Relaxed surfaces of SrCu2O2 (I41/amd)

Miller indices refer to the conventional cell with roughly a = 5.5 Å, c = 9.8 Å. A slab's termination, or an adsorbate's site, needn't be the most stable one. Unless it was free, the lattice is the bulk crystal's, which may come from another functional.

A (100) slab (24 Cu, 24 O and 12 Sr atoms), relaxed in r2SCAN with the first 24 atoms held:
60
Lattice="9.7962 0 0 0 10.9167 0 0 0 23.5875" pbc="T T F"
Cu 2.449 1.365 9.18
Cu 7.347 4.094 9.18
Cu 2.449 6.823 9.18
Cu 7.347 9.552 9.18
Cu 0 0 10.544
O 3.673 1.365 10.544
Sr 6.123 1.365 10.544
O 8.573 1.365 10.544
Cu 0 2.729 10.544
O 1.224 4.094 10.544
Sr 3.674 4.094 10.544
O 6.124 4.094 10.544
Cu 0 5.458 10.544
O 3.673 6.823 10.544
Sr 6.123 6.823 10.544
O 8.573 6.823 10.544
Cu 0 8.188 10.544
O 1.224 9.552 10.544
Sr 3.674 9.552 10.544
O 6.124 9.552 10.544
Cu 2.449 1.365 11.909
Cu 7.347 4.094 11.909
Cu 2.449 6.823 11.909
Cu 7.347 9.552 11.909
Cu 6.77 4.035 6.933
Cu 3.029 6.872 6.932
Cu 4.9 5.454 7.641
Cu 4.872 2.765 7.728
O 8.497 4.096 7.671
O 1.302 6.803 7.665
Cu 4.926 8.146 7.712
O 6.137 6.79 7.849
Cu 4.898 10.914 7.84
Sr 8.483 1.191 7.87
O 1.111 1.385 7.924
Sr 1.211 3.942 7.859
O 3.663 4.123 7.875
Sr 8.587 6.987 7.869
O 3.743 9.508 7.938
O 8.679 9.538 7.914
Sr 1.311 9.718 7.889
O 6.053 1.401 7.957
O 6.053 6.807 13.136
Sr 8.588 1.209 13.217
O 6.139 1.42 13.234
O 3.664 4.086 13.213
Sr 1.21 4.246 13.232
O 1.112 6.806 13.166
Sr 8.485 7.004 13.221
Sr 1.312 9.39 13.201
O 3.745 9.617 13.151
O 8.68 9.571 13.174
Cu 4.899 8.212 13.255
Cu 4.93 0.062 13.372
O 1.303 1.399 13.423
Cu 4.902 2.754 13.446
O 8.495 4.091 13.42
Cu 4.869 5.447 13.362
Cu 3.031 1.333 14.155
Cu 6.769 4.185 14.154

A (100) slab with OH added as an adsorbate (24 Cu, 1 H, 25 O and 12 Sr atoms, net moment 1 μB), relaxed in r2SCAN with the first 18 atoms held:
62
Lattice="9.7962 0 0 0 10.9167 0 0 0 23.5875" pbc="T T F"
Cu 6.77 4.035 6.933
Cu 3.029 6.872 6.932
Cu 4.9 5.454 7.641
Cu 4.872 2.765 7.728
O 8.497 4.096 7.671
O 1.302 6.803 7.665
Cu 4.926 8.146 7.712
O 6.137 6.79 7.849
Cu 4.898 10.914 7.84
Sr 8.483 1.191 7.87
O 1.111 1.385 7.924
Sr 1.211 3.942 7.859
O 3.663 4.123 7.875
Sr 8.587 6.987 7.869
O 3.743 9.508 7.938
O 8.679 9.538 7.914
Sr 1.311 9.718 7.889
O 6.053 1.401 7.957
Cu 7.557 4.092 9.249
Cu 7.395 9.538 9.189
Cu 2.283 1.397 9.312
Cu 2.219 6.81 9.278
O 1.172 4.09 10.365
Cu 9.748 5.453 10.528
Sr 6.043 6.777 10.52
O 8.548 6.857 10.529
Cu 0.062 8.168 10.534
O 6.155 9.524 10.533
O 1.266 9.552 10.507
Cu 0.063 0.023 10.624
Sr 6.06 1.423 10.593
Cu 9.731 2.749 10.619
Sr 3.619 4.097 10.603
O 6.29 4.094 10.578
O 3.519 6.777 10.596
Sr 3.707 9.55 10.555
O 8.554 1.336 10.706
O 3.544 1.472 10.657
Cu 7.789 4.137 11.746
Cu 2.245 6.829 11.93
Cu 7.399 9.535 11.886
Cu 2.344 1.271 12.056
O 3.598 4.119 13.144
O 6.015 6.794 13.092
O 3.707 9.576 13.093
O 6.034 1.443 13.21
Sr 8.415 7.005 13.236
Cu 4.867 8.195 13.222
O 8.644 9.522 13.211
Cu 4.852 0.052 13.276
Sr 8.47 1.087 13.317
Cu 4.832 5.441 13.313
O 1.047 6.895 13.311
Sr 1.307 9.359 13.348
O 1.129 0.863 13.378
Cu 4.81 2.778 13.371
O 8.593 4.301 13.438
Cu 6.772 4.064 13.849
Sr 1.287 4.564 13.818
Cu 1.589 1.867 14.765
O 1.712 3.288 15.881
H 2.249 3.179 16.667

A (100) slab with O added as an adsorbate (24 Cu, 25 O and 12 Sr atoms), relaxed in r2SCAN with the first 18 atoms held:
61
Lattice="9.7962 0 0 0 10.9167 0 0 0 23.5875" pbc="T T F"
Cu 6.77 4.035 6.933
Cu 3.029 6.872 6.932
Cu 4.9 5.454 7.641
Cu 4.872 2.765 7.728
O 8.497 4.096 7.671
O 1.302 6.803 7.665
Cu 4.926 8.146 7.712
O 6.137 6.79 7.849
Cu 4.898 10.914 7.84
Sr 8.483 1.191 7.87
O 1.111 1.385 7.924
Sr 1.211 3.942 7.859
O 3.663 4.123 7.875
Sr 8.587 6.987 7.869
O 3.743 9.508 7.938
O 8.679 9.538 7.914
Sr 1.311 9.718 7.889
O 6.053 1.401 7.957
Cu 7.56 4.094 9.25
Cu 7.401 9.537 9.195
Cu 2.305 1.399 9.288
Cu 2.21 6.809 9.282
O 1.162 4.085 10.334
Cu 9.752 5.456 10.533
Sr 6.041 6.769 10.525
O 8.552 6.862 10.532
Cu 0.083 8.16 10.542
O 6.159 9.517 10.535
O 1.272 9.556 10.501
Cu 0.059 0.017 10.639
Sr 6.066 1.44 10.595
O 3.555 1.475 10.64
Cu 9.721 2.754 10.621
Sr 3.6 4.106 10.633
O 6.29 4.1 10.575
O 3.502 6.77 10.607
Sr 3.709 9.542 10.555
O 8.555 1.335 10.725
Cu 7.785 4.155 11.748
Cu 2.22 6.824 11.939
Cu 7.412 9.546 11.879
Cu 2.34 1.257 12.014
O 6.009 6.811 13.086
O 3.707 9.596 13.091
O 6.036 1.458 13.205
O 3.599 4.132 13.171
Cu 4.868 8.215 13.222
O 8.648 9.541 13.21
Cu 4.855 0.068 13.271
O 1.137 0.855 13.321
Cu 4.831 5.456 13.321
O 1.045 6.93 13.328
Sr 8.417 7.01 13.252
Sr 8.466 1.104 13.353
Cu 4.818 2.796 13.384
O 8.596 4.348 13.424
Sr 1.311 9.356 13.4
Cu 6.784 4.08 13.857
Sr 1.31 4.601 13.998
Cu 1.524 1.807 14.772
O 1.502 3.138 15.834

A (100) slab with O added as an adsorbate (24 Cu, 25 O and 12 Sr atoms, net moment 2 μB), relaxed in r2SCAN with the first 18 atoms held:
61
Lattice="9.7962 0 0 0 10.9167 0 0 0 23.5875" pbc="T T F"
Cu 6.77 4.035 6.933
Cu 3.029 6.872 6.932
Cu 4.9 5.454 7.641
Cu 4.872 2.765 7.728
O 8.497 4.096 7.671
O 1.302 6.803 7.665
Cu 4.926 8.146 7.712
O 6.137 6.79 7.849
Cu 4.898 10.914 7.84
Sr 8.483 1.191 7.87
O 1.111 1.385 7.924
Sr 1.211 3.942 7.859
O 3.663 4.123 7.875
Sr 8.587 6.987 7.869
O 3.743 9.508 7.938
O 8.679 9.538 7.914
Sr 1.311 9.718 7.889
O 6.053 1.401 7.957
Cu 7.56 4.092 9.248
Cu 7.403 9.54 9.197
Cu 2.3 1.397 9.298
Cu 2.219 6.805 9.277
O 1.162 4.081 10.355
Cu 9.74 5.447 10.533
Sr 6.042 6.781 10.523
O 8.545 6.852 10.535
Cu 0.058 8.165 10.536
O 6.158 9.522 10.537
O 1.257 9.557 10.51
Cu 0.026 0.005 10.627
Sr 6.059 1.421 10.596
Cu 9.708 2.754 10.621
Sr 3.607 4.097 10.614
O 6.299 4.095 10.578
O 3.515 6.768 10.598
Sr 3.703 9.55 10.553
O 8.543 1.337 10.731
O 3.548 1.469 10.655
Cu 7.791 4.141 11.747
Cu 2.238 6.824 11.928
Cu 7.407 9.547 11.888
Cu 2.366 1.279 12.063
O 6.015 6.791 13.086
O 3.72 9.585 13.087
O 6.057 1.446 13.209
O 3.604 4.11 13.155
Cu 4.875 8.2 13.219
O 8.654 9.542 13.212
Cu 4.884 0.046 13.276
Sr 8.478 1.097 13.344
Cu 4.836 5.436 13.314
O 1.042 6.915 13.306
Sr 8.414 7.02 13.255
Sr 1.317 9.356 13.337
O 1.179 0.877 13.411
Cu 4.827 2.776 13.374
O 8.599 4.304 13.423
Cu 6.781 4.068 13.849
Sr 1.305 4.588 13.889
Cu 1.594 1.821 14.847
O 1.436 3.187 15.848

A (100) slab with O2H added as an adsorbate (24 Cu, 1 H, 26 O and 12 Sr atoms, net moment 1 μB), relaxed in r2SCAN with the first 18 atoms held:
63
Lattice="9.7962 0 0 0 10.9167 0 0 0 23.5875" pbc="T T F"
Cu 6.77 4.035 6.933
Cu 3.029 6.872 6.932
Cu 4.9 5.454 7.641
Cu 4.872 2.765 7.728
O 8.497 4.096 7.671
O 1.302 6.803 7.665
Cu 4.926 8.146 7.712
O 6.137 6.79 7.849
Cu 4.898 10.914 7.84
Sr 8.483 1.191 7.87
O 1.111 1.385 7.924
Sr 1.211 3.942 7.859
O 3.663 4.123 7.875
Sr 8.587 6.987 7.869
O 3.743 9.508 7.938
O 8.679 9.538 7.914
Sr 1.311 9.718 7.889
O 6.053 1.401 7.957
Cu 7.556 4.094 9.246
Cu 7.408 9.542 9.202
Cu 2.288 1.397 9.307
Cu 2.22 6.812 9.278
O 1.173 4.089 10.339
Cu 9.76 5.457 10.532
Sr 6.045 6.782 10.53
O 8.553 6.855 10.54
Cu 0.055 8.178 10.537
O 6.164 9.534 10.542
O 1.269 9.554 10.513
Cu 0.061 0.021 10.628
Sr 6.063 1.432 10.604
O 3.552 1.467 10.648
Cu 9.744 2.744 10.617
Sr 3.616 4.101 10.601
O 6.302 4.104 10.583
O 3.517 6.782 10.599
Sr 3.714 9.554 10.561
O 8.558 1.34 10.725
Cu 7.814 4.133 11.74
Cu 2.248 6.819 11.941
Cu 7.414 9.544 11.892
Cu 2.352 1.28 12.047
O 3.592 4.142 13.119
O 6.031 6.799 13.101
O 3.728 9.589 13.098
O 6.041 1.473 13.23
Sr 8.434 7.003 13.239
Cu 4.883 8.202 13.227
O 8.662 9.535 13.213
Cu 4.854 0.081 13.298
Sr 8.49 1.111 13.326
Cu 4.844 5.448 13.307
O 1.065 6.887 13.334
Sr 1.321 9.36 13.343
O 1.142 0.88 13.386
Cu 4.785 2.785 13.38
O 8.607 4.269 13.437
Cu 6.777 4.033 13.828
Sr 1.307 4.565 13.899
Cu 1.892 1.824 14.692
O 2.31 3.172 15.832
O 0.989 3.699 16.343
H 1.271 3.98 17.221

A (100) slab with O2H added as an adsorbate (24 Cu, 1 H, 26 O and 12 Sr atoms, net moment 1 μB), relaxed in r2SCAN with the first 18 atoms held:
63
Lattice="9.7962 0 0 0 10.9167 0 0 0 23.5875" pbc="T T F"
Cu 6.77 4.035 6.933
Cu 3.029 6.872 6.932
Cu 4.9 5.454 7.641
Cu 4.872 2.765 7.728
O 8.497 4.096 7.671
O 1.302 6.803 7.665
Cu 4.926 8.146 7.712
O 6.137 6.79 7.849
Cu 4.898 10.914 7.84
Sr 8.483 1.191 7.87
O 1.111 1.385 7.924
Sr 1.211 3.942 7.859
O 3.663 4.123 7.875
Sr 8.587 6.987 7.869
O 3.743 9.508 7.938
O 8.679 9.538 7.914
Sr 1.311 9.718 7.889
O 6.053 1.401 7.957
Cu 7.401 9.537 9.194
Cu 2.298 1.376 9.294
Cu 7.554 4.086 9.25
Cu 2.221 6.814 9.277
O 1.29 9.56 10.387
O 1.186 4.092 10.463
Cu 9.751 5.462 10.519
Sr 6.054 6.808 10.524
O 8.565 6.873 10.527
Cu 0.107 8.174 10.542
Cu 0.093 0.006 10.637
O 3.548 1.388 10.648
Sr 6.07 1.381 10.605
Cu 9.727 2.735 10.617
Sr 3.682 4.096 10.563
O 6.261 4.081 10.557
O 3.533 6.766 10.584
O 6.201 9.522 10.579
Sr 3.693 9.576 10.595
O 8.563 1.308 10.707
Cu 7.735 4.135 11.745
Cu 7.554 9.53 11.839
Cu 2.254 6.814 11.914
Cu 2.263 1.472 11.987
O 6.017 6.791 13.092
O 3.689 9.55 13.088
O 8.834 9.528 13.144
O 6.04 1.394 13.22
O 3.623 4.086 13.157
Sr 8.436 6.986 13.232
Cu 4.858 8.178 13.229
Cu 4.826 0.03 13.316
Sr 8.491 1.074 13.326
O 1.035 1.876 13.309
Cu 4.825 5.44 13.308
O 1.061 6.771 13.294
Cu 4.826 2.739 13.368
Sr 1.192 4.305 13.353
O 8.522 4.346 13.442
Sr 1.422 9.114 13.793
Cu 6.73 4.062 13.869
Cu 1.768 0.963 14.65
O 2.213 10.571 15.82
O 0.901 9.943 16.231
H 1.132 9.688 17.131

A (100) slab with O2H added as an adsorbate (24 Cu, 1 H, 26 O and 12 Sr atoms, net moment 1 μB), relaxed in r2SCAN with the first 18 atoms held:
63
Lattice="9.7962 0 0 0 10.9167 0 0 0 23.5875" pbc="T T F"
Cu 6.77 4.035 6.933
Cu 3.029 6.872 6.932
Cu 4.9 5.454 7.641
Cu 4.872 2.765 7.728
O 8.497 4.096 7.671
O 1.302 6.803 7.665
Cu 4.926 8.146 7.712
O 6.137 6.79 7.849
Cu 4.898 10.914 7.84
Sr 8.483 1.191 7.87
O 1.111 1.385 7.924
Sr 1.211 3.942 7.859
O 3.663 4.123 7.875
Sr 8.587 6.987 7.869
O 3.743 9.508 7.938
O 8.679 9.538 7.914
Sr 1.311 9.718 7.889
O 6.053 1.401 7.957
Cu 2.393 1.387 9.189
Cu 7.421 9.54 9.218
Cu 7.551 4.096 9.25
Cu 2.242 6.803 9.273
O 1.211 4.083 10.511
Cu 9.761 5.452 10.524
Sr 6.079 6.79 10.532
O 8.562 6.853 10.503
Cu 0.066 8.175 10.538
O 1.285 9.558 10.546
Cu 0.054 0.003 10.631
O 8.558 1.327 10.642
O 3.596 1.408 10.566
Sr 6.09 1.392 10.573
Cu 9.753 2.727 10.6
Sr 3.711 4.119 10.552
O 6.257 4.099 10.559
O 3.559 6.767 10.583
Sr 3.722 9.527 10.561
O 6.19 9.536 10.58
Cu 2.195 1.44 11.775
Cu 7.723 4.092 11.753
Cu 2.294 6.791 11.928
Cu 7.45 9.554 11.926
O 6.017 6.737 13.108
O 3.744 9.556 13.113
O 6.079 1.404 13.184
O 3.605 4.046 13.174
O 1.035 6.795 13.245
Cu 4.892 8.156 13.247
O 8.708 9.56 13.242
Cu 4.892 0.031 13.306
Sr 8.505 1.187 13.317
O 1.154 1.564 13.283
Sr 1.184 4.254 13.293
Cu 4.811 5.398 13.324
Sr 8.432 6.988 13.263
Cu 4.824 2.712 13.383
Sr 1.311 9.306 13.377
O 8.554 4.099 13.451
Cu 6.738 4.113 13.898
Cu 2.829 1.19 14.069
H 3.298 9.64 15.44
O 2.444 10.031 15.688
O 2.812 0.522 15.799

A (100) slab with OH added as an adsorbate (24 Cu, 1 H, 25 O and 12 Sr atoms, net moment 1 μB), relaxed in r2SCAN with the first 18 atoms held:
62
Lattice="9.7962 0 0 0 10.9167 0 0 0 23.5875" pbc="T T F"
Cu 6.77 4.035 6.933
Cu 3.029 6.872 6.932
Cu 4.9 5.454 7.641
Cu 4.872 2.765 7.728
O 8.497 4.096 7.671
O 1.302 6.803 7.665
Cu 4.926 8.146 7.712
O 6.137 6.79 7.849
Cu 4.898 10.914 7.84
Sr 8.483 1.191 7.87
O 1.111 1.385 7.924
Sr 1.211 3.942 7.859
O 3.663 4.123 7.875
Sr 8.587 6.987 7.869
O 3.743 9.508 7.938
O 8.679 9.538 7.914
Sr 1.311 9.718 7.889
O 6.053 1.401 7.957
Cu 2.419 1.393 9.158
Cu 7.437 9.543 9.227
Cu 7.584 4.098 9.297
Cu 2.237 6.816 9.268
O 8.613 6.845 10.329
O 8.581 1.32 10.531
O 3.6 1.436 10.54
Cu 0.004 5.46 10.522
Cu 0.074 0.001 10.599
Sr 6.107 1.384 10.582
Cu 9.794 2.708 10.603
O 1.234 4.084 10.608
Sr 3.735 4.112 10.574
O 6.288 4.121 10.632
O 3.543 6.805 10.586
Sr 6.172 6.784 10.571
Cu 0.121 8.137 10.55
Sr 3.775 9.529 10.55
O 6.23 9.547 10.603
O 1.308 9.552 10.596
Cu 2.07 1.338 11.672
Cu 2.201 6.848 11.861
Cu 7.518 9.56 11.924
Cu 7.517 3.991 12.014
O 6.124 6.817 13.054
O 3.786 9.567 13.132
O 6.146 1.383 13.189
O 3.738 4.084 13.174
O 0.963 6.852 13.194
Cu 4.954 8.186 13.23
Cu 4.961 0.018 13.333
Sr 8.577 1.158 13.345
O 8.742 3.582 13.328
Sr 1.286 4.336 13.279
Cu 4.96 5.441 13.272
Sr 1.366 9.433 13.26
O 8.738 9.612 13.286
O 1.265 1.169 13.377
Cu 4.949 2.738 13.357
Cu 3.054 1.4 13.826
Sr 8.377 7.272 13.785
Cu 8.174 4.545 14.713
O 7.966 5.946 15.84
H 7.402 5.806 16.601

A (100) slab with O added as an adsorbate (24 Cu, 25 O and 12 Sr atoms), relaxed in r2SCAN with the first 18 atoms held:
61
Lattice="9.7962 0 0 0 10.9167 0 0 0 23.5875" pbc="T T F"
Cu 6.77 4.035 6.933
Cu 3.029 6.872 6.932
Cu 4.9 5.454 7.641
Cu 4.872 2.765 7.728
O 8.497 4.096 7.671
O 1.302 6.803 7.665
Cu 4.926 8.146 7.712
O 6.137 6.79 7.849
Cu 4.898 10.914 7.84
Sr 8.483 1.191 7.87
O 1.111 1.385 7.924
Sr 1.211 3.942 7.859
O 3.663 4.123 7.875
Sr 8.587 6.987 7.869
O 3.743 9.508 7.938
O 8.679 9.538 7.914
Sr 1.311 9.718 7.889
O 6.053 1.401 7.957
Cu 2.324 1.406 9.245
Cu 7.462 4.132 9.218
Cu 7.439 9.541 9.226
Cu 2.235 6.779 9.275
O 1.271 4.119 10.317
O 8.584 6.836 10.439
O 8.667 1.296 10.46
O 3.607 1.404 10.546
Cu 0.075 5.514 10.469
Sr 6.134 1.358 10.574
O 6.182 4.178 10.567
O 3.543 6.723 10.597
Sr 6.106 6.796 10.571
Cu 0.115 8.125 10.574
O 1.339 9.507 10.556
Sr 3.778 9.524 10.554
O 6.236 9.563 10.599
Cu 0.136 10.894 10.592
Cu 0.182 2.644 10.667
Sr 3.664 4.082 10.683
Cu 7.612 3.981 11.73
Cu 2.238 1.212 11.807
Cu 2.242 6.848 11.901
Cu 7.534 9.633 11.911
O 9.221 3.403 12.312
O 6.301 1.402 13.14
O 5.975 6.758 13.083
O 3.828 9.657 13.087
O 1.016 7.011 13.231
Cu 4.88 8.194 13.236
O 8.792 9.683 13.232
Cu 5.042 0.081 13.265
Sr 8.722 1.222 13.342
Sr 1.429 9.47 13.351
O 1.435 1.102 13.508
Cu 5.214 2.793 13.511
Cu 4.909 5.343 13.485
Sr 8.353 7.227 13.534
O 3.723 3.925 13.581
Sr 0.925 4.672 13.747
Cu 2.768 2.326 13.804
Cu 7.077 4.344 14.057
O 8.598 5.082 14.633

A (100) slab with O added as an adsorbate (24 Cu, 25 O and 12 Sr atoms, net moment 2 μB), relaxed in r2SCAN with the first 18 atoms held:
61
Lattice="9.7962 0 0 0 10.9167 0 0 0 23.5875" pbc="T T F"
Cu 6.77 4.035 6.933
Cu 3.029 6.872 6.932
Cu 4.9 5.454 7.641
Cu 4.872 2.765 7.728
O 8.497 4.096 7.671
O 1.302 6.803 7.665
Cu 4.926 8.146 7.712
O 6.137 6.79 7.849
Cu 4.898 10.914 7.84
Sr 8.483 1.191 7.87
O 1.111 1.385 7.924
Sr 1.211 3.942 7.859
O 3.663 4.123 7.875
Sr 8.587 6.987 7.869
O 3.743 9.508 7.938
O 8.679 9.538 7.914
Sr 1.311 9.718 7.889
O 6.053 1.401 7.957
Cu 2.357 1.396 9.22
Cu 7.48 4.132 9.227
Cu 7.435 9.537 9.221
Cu 2.227 6.779 9.281
O 1.258 4.098 10.291
O 8.637 1.305 10.494
O 3.618 1.401 10.543
Cu 0.055 5.488 10.486
O 8.581 6.827 10.456
Sr 3.767 9.523 10.547
Sr 6.125 1.346 10.578
O 6.217 4.173 10.589
O 3.529 6.716 10.611
Sr 6.1 6.798 10.572
Cu 0.106 8.123 10.576
O 1.322 9.512 10.565
O 6.233 9.546 10.598
Cu 0.085 10.872 10.592
Cu 0.129 2.665 10.706
Sr 3.651 4.074 10.676
Cu 7.683 3.962 11.692
Cu 2.241 1.216 11.798
Cu 2.224 6.834 11.912
Cu 7.534 9.634 11.908
O 9.25 3.394 12.382
O 6.283 1.42 13.148
O 5.955 6.755 13.079
O 3.817 9.663 13.085
O 0.996 7.012 13.241
Cu 4.863 8.196 13.231
O 8.777 9.69 13.245
Cu 5.028 0.091 13.269
Sr 1.418 9.475 13.339
Sr 8.702 1.212 13.37
O 1.422 1.098 13.495
Cu 5.183 2.798 13.518
Cu 4.877 5.352 13.485
Sr 8.327 7.25 13.539
O 3.698 3.932 13.601
Cu 2.729 2.342 13.798
Sr 0.898 4.698 13.822
Cu 7.065 4.359 14.029
O 8.554 5.124 14.664

A (100) slab (24 Cu, 24 O and 12 Sr atoms), relaxed in r2SCAN with the first 18 atoms held:
60
Lattice="9.7962 0 0 0 10.9167 0 0 0 23.5875" pbc="T T F"
Cu 6.77 4.035 6.933
Cu 3.029 6.872 6.932
Cu 4.9 5.454 7.641
Cu 4.872 2.765 7.728
O 8.497 4.096 7.671
O 1.302 6.803 7.665
Cu 4.926 8.146 7.712
O 6.137 6.79 7.849
Cu 4.898 10.914 7.84
Sr 8.483 1.191 7.87
O 1.111 1.385 7.924
Sr 1.211 3.942 7.859
O 3.663 4.123 7.875
Sr 8.587 6.987 7.869
O 3.743 9.508 7.938
O 8.679 9.538 7.914
Sr 1.311 9.718 7.889
O 6.053 1.401 7.957
Cu 2.412 1.397 9.169
Cu 7.421 9.532 9.212
Cu 7.545 4.099 9.253
Cu 2.248 6.786 9.271
O 1.216 4.131 10.546
Cu 9.732 5.468 10.508
Sr 6.058 6.776 10.543
O 8.544 6.871 10.509
Cu 0.064 8.181 10.531
O 1.298 9.548 10.535
Cu 0.061 0.002 10.598
O 8.585 1.348 10.595
O 3.604 1.433 10.553
Sr 6.106 1.377 10.579
Cu 0 2.735 10.597
Sr 3.714 4.052 10.554
O 6.258 4.096 10.58
O 3.558 6.716 10.588
O 6.198 9.516 10.572
Sr 3.749 9.563 10.551
Cu 2.134 1.274 11.733
Cu 7.738 4.089 11.757
Cu 2.318 6.869 11.934
Cu 7.46 9.599 11.911
O 5.976 6.651 13.143
O 3.782 9.547 13.09
O 6.198 1.347 13.157
Sr 1.154 4.517 13.214
O 1.026 6.93 13.235
Sr 8.408 7.142 13.231
O 8.722 9.61 13.23
Cu 4.961 0.004 13.275
Sr 8.615 1.231 13.28
Cu 4.854 8.09 13.251
Sr 1.372 9.475 13.311
O 1.277 1.113 13.435
O 8.642 4.061 13.431
Cu 5.051 2.692 13.508
Cu 4.819 5.293 13.501
O 3.618 3.873 13.555
Cu 2.729 2.164 13.835
Cu 6.868 4.194 13.958

A (100) slab with O2H added as an adsorbate (24 Cu, 1 H, 26 O and 12 Sr atoms, net moment 1 μB), relaxed in r2SCAN with the first 18 atoms held:
63
Lattice="9.7962 0 0 0 10.9167 0 0 0 23.5875" pbc="T T F"
Cu 6.77 4.035 6.933
Cu 3.029 6.872 6.932
Cu 4.9 5.454 7.641
Cu 4.872 2.765 7.728
O 8.497 4.096 7.671
O 1.302 6.803 7.665
Cu 4.926 8.146 7.712
O 6.137 6.79 7.849
Cu 4.898 10.914 7.84
Sr 8.483 1.191 7.87
O 1.111 1.385 7.924
Sr 1.211 3.942 7.859
O 3.663 4.123 7.875
Sr 8.587 6.987 7.869
O 3.743 9.508 7.938
O 8.679 9.538 7.914
Sr 1.311 9.718 7.889
O 6.053 1.401 7.957
Cu 2.416 1.392 9.162
Cu 7.44 9.542 9.231
Cu 7.58 4.098 9.293
Cu 2.235 6.815 9.268
O 8.618 6.84 10.315
O 8.579 1.32 10.534
O 3.596 1.434 10.544
Cu 0.009 5.459 10.524
Cu 0.074 0 10.601
Sr 6.103 1.383 10.583
Cu 0.001 2.706 10.606
O 1.236 4.081 10.621
Sr 3.734 4.113 10.581
O 6.284 4.119 10.626
O 3.536 6.804 10.591
Sr 6.18 6.785 10.578
Cu 0.121 8.133 10.553
Sr 3.776 9.525 10.554
O 6.233 9.542 10.606
O 1.306 9.551 10.603
Cu 2.068 1.338 11.678
Cu 2.181 6.847 11.854
Cu 7.517 9.553 11.933
Cu 7.52 3.996 12
O 6.137 6.824 13.056
O 3.785 9.564 13.134
O 6.139 1.387 13.19
O 3.741 4.098 13.183
O 0.945 6.851 13.189
Cu 4.961 8.189 13.233
Cu 4.955 0.02 13.334
Sr 8.571 1.161 13.34
O 8.738 3.592 13.328
Sr 1.279 4.342 13.291
Cu 4.977 5.443 13.286
Sr 1.362 9.432 13.265
O 8.732 9.616 13.298
O 1.26 1.174 13.382
Cu 4.946 2.745 13.365
Cu 3.05 1.405 13.83
Sr 8.374 7.289 13.848
Cu 7.999 4.51 14.662
O 7.53 5.81 15.834
O 8.829 6.438 16.287
H 8.574 6.685 17.183

A (100) slab with O2H added as an adsorbate (24 Cu, 1 H, 26 O and 12 Sr atoms, net moment 1 μB), relaxed in r2SCAN with the first 18 atoms held:
63
Lattice="9.7962 0 0 0 10.9167 0 0 0 23.5875" pbc="T T F"
Cu 6.77 4.035 6.933
Cu 3.029 6.872 6.932
Cu 4.9 5.454 7.641
Cu 4.872 2.765 7.728
O 8.497 4.096 7.671
O 1.302 6.803 7.665
Cu 4.926 8.146 7.712
O 6.137 6.79 7.849
Cu 4.898 10.914 7.84
Sr 8.483 1.191 7.87
O 1.111 1.385 7.924
Sr 1.211 3.942 7.859
O 3.663 4.123 7.875
Sr 8.587 6.987 7.869
O 3.743 9.508 7.938
O 8.679 9.538 7.914
Sr 1.311 9.718 7.889
O 6.053 1.401 7.957
Cu 2.419 1.387 9.158
Cu 7.44 9.543 9.235
Cu 7.575 4.093 9.272
Cu 2.257 6.804 9.267
O 3.6 1.407 10.545
Sr 3.711 4.087 10.546
Cu 9.758 5.442 10.533
Sr 6.102 6.815 10.539
O 8.567 6.835 10.46
Cu 0.055 8.164 10.535
O 8.555 1.331 10.589
Sr 6.084 1.351 10.575
Cu 9.755 2.724 10.593
O 1.211 4.083 10.557
O 6.262 4.097 10.573
O 3.58 6.776 10.571
O 1.285 9.543 10.574
O 6.215 9.549 10.604
Sr 3.743 9.554 10.553
Cu 0.04 10.909 10.609
Cu 2.1 1.386 11.702
Cu 7.611 4.017 11.83
Cu 2.333 6.785 11.927
Cu 7.499 9.554 11.936
O 3.715 4.053 13.142
O 6.068 6.801 13.072
O 3.791 9.616 13.149
O 6.185 1.405 13.209
O 1.078 6.784 13.24
Sr 8.605 1.182 13.31
O 8.635 3.899 13.342
Sr 1.285 4.221 13.298
Cu 4.912 5.417 13.28
Cu 4.927 8.202 13.251
Sr 1.37 9.369 13.251
O 8.763 9.556 13.254
Cu 4.987 0.046 13.352
O 1.242 1.423 13.402
Cu 4.966 2.744 13.379
Sr 8.49 7.056 13.407
Cu 3.05 1.326 13.863
Cu 6.956 4.285 14.111
H 6.483 6.784 15.473
O 7.333 6.377 15.707
O 6.94 4.977 15.831

A (100) slab (24 Cu, 24 O and 12 Sr atoms), relaxed in r2SCAN with the first 18 atoms held:
60
Lattice="9.7962 0 0 0 10.9167 0 0 0 23.5875" pbc="T T F"
Cu 6.77 4.035 6.933
Cu 3.029 6.872 6.932
Cu 4.9 5.454 7.641
Cu 4.872 2.765 7.728
O 8.497 4.096 7.671
O 1.302 6.803 7.665
Cu 4.926 8.146 7.712
O 6.137 6.79 7.849
Cu 4.898 10.914 7.84
Sr 8.483 1.191 7.87
O 1.111 1.385 7.924
Sr 1.211 3.942 7.859
O 3.663 4.123 7.875
Sr 8.587 6.987 7.869
O 3.743 9.508 7.938
O 8.679 9.538 7.914
Sr 1.311 9.718 7.889
O 6.053 1.401 7.957
Cu 2.418 1.39 9.163
Cu 7.433 9.543 9.232
Cu 7.551 4.096 9.251
Cu 2.252 6.801 9.271
O 1.221 4.086 10.52
Sr 3.719 4.089 10.549
Cu 9.769 5.449 10.521
Sr 6.081 6.795 10.538
O 8.565 6.846 10.5
Cu 0.063 8.17 10.527
O 8.556 1.329 10.604
O 3.594 1.417 10.56
Sr 6.084 1.394 10.575
Cu 9.765 2.722 10.586
O 6.268 4.095 10.574
O 3.575 6.767 10.579
O 1.289 9.548 10.563
O 6.205 9.549 10.6
Sr 3.745 9.562 10.556
Cu 0.046 10.913 10.607
Cu 2.081 1.4 11.706
Cu 7.748 4.084 11.751
Cu 2.333 6.786 11.939
Cu 7.467 9.56 11.945
O 6.049 6.775 13.121
O 6.132 1.406 13.235
O 3.672 4.06 13.193
Sr 8.479 6.991 13.243
Sr 1.337 9.361 13.24
O 3.768 9.598 13.16
Sr 8.566 1.202 13.279
Sr 1.236 4.218 13.265
Cu 4.863 5.422 13.337
O 1.074 6.795 13.251
Cu 4.913 8.189 13.27
O 8.734 9.56 13.254
Cu 4.949 0.036 13.367
O 1.198 1.448 13.401
Cu 4.897 2.732 13.421
O 8.607 4.079 13.444
Cu 2.991 1.275 13.88
Cu 6.802 4.162 13.911
